Relaxed crystal structures

Rb2Sb2Te5 (P-1), relaxed in r2SCAN+rVV10:
{"group": "P-1", "cell": {"a": 6.61, "b": 7.492, "c": 8.016, "alpha": 103.14, "beta": 109.8, "gamma": 94.42}, "sites": [["Rb", "2i", 0.4031, 0.1851, 0.8171], ["Sb", "2i", 0.2029, 0.3114, 0.3486], ["Te", "1a", 0, 0, 0], ["Te", "2i", 0.088, 0.6044, 0.1881], ["Te", "2i", 0.3792, 0.6757, 0.6694]]}

TlHgSbTe3 (Cmc21), relaxed in r2SCAN+rVV10:
{"group": "Cmc2_1", "cell": {"a": 4.493, "b": 14.68, "c": 11.668}, "sites": [["Tl", "4a", 0, 0.2415, 0], ["Hg", "4a", 0, 0.4532, 0.4807], ["Sb", "4a", 0, 0.0119, 0.7261], ["Te", "4a", 0, 0.0786, 0.4895], ["Te", "4a", 0, 0.351, 0.2788], ["Te", "4a", 0, 0.3644, 0.694]]}

CsSnSbTe3 (P21/m), relaxed in r2SCAN+rVV10:
{"group": "P2_1/m", "cell": {"a": 9.727, "b": 4.391, "c": 12.053, "beta": 111.99}, "sites": [["Cs", "2e", 0.225, 0.25, 0.2731], ["Sn", "2e", 0.1273, 0.25, 0.5524], ["Sb", "2e", 0.6311, 0.25, 0.1527], ["Te", "2e", 0.1284, 0.25, 0.7901], ["Te", "2e", 0.6043, 0.25, 0.9016], ["Te", "2e", 0.6567, 0.25, 0.4246]]}
